Relaxed surfaces of Ta3AsC (Cmcm)

Miller indices refer to the conventional cell with roughly a = 3.3 Å, b = 10.8 Å, c = 8.2 Å. A slab's termination, or an adsorbate's site, needn't be the most stable one. Unless it was free, the lattice is the bulk crystal's, which may come from another functional.

A (130) slab (10 As, 10 C and 30 Ta atoms), relaxed in r2SCAN:
50
Lattice="7.3644 0 0 0 8.1359 0 0 0 25.757" pbc="T T F"
As 2.104 2.034 7.244
Ta 4.707 2.034 7.922
As 0.835 6.102 7.867
Ta 7.233 0.483 7.964
Ta 7.233 3.585 7.964
C 5.12 4.112 7.95
C 5.12 8.091 7.95
Ta 3.024 4.595 8.348
Ta 3.024 7.609 8.348
Ta 5.613 6.102 8.512
Ta 2.345 2.034 9.914
As 7.117 2.034 9.939
Ta 5.013 0.435 10.29
Ta 5.013 3.633 10.29
C 2.82 0.014 10.431
C 2.82 4.054 10.431
Ta 0.659 4.553 10.62
Ta 0.659 7.651 10.62
Ta 3.249 6.102 10.81
As 5.919 6.102 11.024
Ta 0.14 2.034 12.431
As 4.89 2.034 12.376
Ta 2.728 0.467 12.575
Ta 2.728 3.6 12.575
C 0.585 0 12.878
C 0.585 4.068 12.878
Ta 5.807 4.535 13.182
Ta 5.807 7.668 13.182
Ta 1.03 6.102 13.326
As 3.645 6.102 13.381
As 2.616 2.034 14.733
Ta 5.286 2.034 14.947
Ta 0.512 0.485 15.137
Ta 0.512 3.583 15.137
C 5.715 4.082 15.326
C 5.715 8.122 15.326
Ta 3.522 4.503 15.467
Ta 3.522 7.701 15.467
As 1.419 6.102 15.818
Ta 6.191 6.102 15.843
Ta 2.922 2.034 17.245
Ta 5.511 0.527 17.409
Ta 5.511 3.541 17.409
C 3.415 0.044 17.807
C 3.415 4.024 17.807
Ta 1.302 4.551 17.793
Ta 3.828 6.102 17.835
Ta 1.302 7.653 17.793
As 0.335 2.034 17.89
As 6.431 6.102 18.513

A (010) slab (12 As, 12 C and 36 Ta atoms), relaxed in r2SCAN with the first 24 atoms held:
60
Lattice="6.6615 0 0 0 8.1359 0 0 0 31.1312" pbc="T T F"
As 1.665 2.034 12.86
As 4.996 2.034 12.86
As 0 6.102 13.088
As 3.331 6.102 13.088
Ta 0 0.461 14.279
Ta 3.331 0.461 14.279
Ta 0 3.607 14.279
Ta 3.331 3.607 14.279
Ta 1.665 6.102 15.117
Ta 4.996 6.102 15.117
C 1.665 0 15.68
C 4.996 0 15.68
C 1.665 4.068 15.68
C 4.996 4.068 15.68
Ta 1.665 2.034 16.242
Ta 4.996 2.034 16.242
Ta 0 4.529 17.08
Ta 3.331 4.529 17.08
Ta 0 7.675 17.08
Ta 3.331 7.675 17.08
As 0 2.034 18.271
As 3.331 2.034 18.271
As 1.665 6.102 18.499
As 4.996 6.102 18.499
As 0.001 2.034 7.59
As 1.639 6.102 7.744
As 5.023 6.102 7.744
Ta 1.61 0.417 8.934
Ta 5.052 0.42 8.936
Ta 5.052 3.648 8.936
Ta 1.61 3.651 8.934
Ta 3.332 6.102 9.708
Ta 0 6.102 9.787
C 3.331 4.069 10.231
C 3.331 8.134 10.231
C 0 0.011 10.289
C 0 4.057 10.289
Ta 3.329 2.034 10.73
Ta 0.001 2.034 10.864
Ta 1.681 4.514 11.702
Ta 4.98 4.512 11.701
Ta 1.681 7.69 11.702
Ta 4.98 7.692 11.701
Ta 4.996 0.446 19.709
Ta 1.666 0.493 19.719
Ta 1.666 3.575 19.719
Ta 4.996 3.622 19.709
Ta 0.019 6.102 20.538
Ta 3.312 6.102 20.54
C 0.029 0.016 21.126
C 3.303 0.017 21.126
C 0.029 4.052 21.126
C 3.303 4.051 21.126
Ta 3.457 2.034 21.782
Ta 6.535 2.034 21.781
Ta 4.997 4.69 22.347
Ta 4.997 7.514 22.347
Ta 1.666 4.481 22.432
Ta 1.666 7.723 22.432
As 1.666 2.034 23.671
